Relaxed point defects in Tc2AlGe3 (Amm2)

Each is one defect in a periodic cell, named by the atoms that it adds and removes. Nearby atoms may have rearranged, and its site needn't be the most stable one. Unless it was free, the lattice is the bulk crystal's, which may come from another functional.

One interstitial H atom (Al6Ge18HTc12), relaxed in r2SCAN with the lattice free:
37
Lattice="0.0083 -0.0031 -8.1406 -4.5786 6.9226 -4.0633 18.3923 -13.79 16.2582" pbc="T T T"
Ge -2.286 4.62 -9.451
Ge 0.013 2.325 -6.837
Ge -2.294 4.616 -6.791
Tc 2.309 -0.015 -4.069
Tc -0.143 2.196 -4.057
Tc -2.293 4.644 -4.071
Tc 4.6 -2.269 -4.044
Ge 6.947 -4.669 -1.356
Al 4.557 -2.238 -1.374
Al 0 2.329 -1.364
Ge 2.307 0.027 -1.328
H 5.748 -3.26 -0.366
Tc 9.209 -4.574 0.005
Tc 6.973 -2.13 -0.033
Tc 0.028 0.043 0.011
Ge 9.199 -6.879 1.261
Ge 6.876 -4.587 1.334
Ge 4.585 -2.279 1.295
Ge 2.304 -0.003 1.328
Ge 11.518 -6.846 2.726
Al 9.192 -4.571 2.69
Ge 6.902 -2.271 2.742
Tc 9.203 -6.881 4.067
Tc 6.9 -4.589 4.06
Ge 13.803 -9.173 5.327
Ge 9.204 -4.567 5.324
Ge 11.508 -6.858 5.402
Ge 6.912 -2.263 5.417
Al 9.193 -6.888 6.771
Al 13.809 -6.883 6.759
Tc 16.079 -11.481 8.121
Tc 13.798 -9.187 8.128
Tc 11.484 -6.888 8.124
Ge 13.8 -6.879 9.407
Al 13.808 -9.164 10.831
Ge 16.061 -11.483 10.865
Ge 16.067 -11.476 13.542
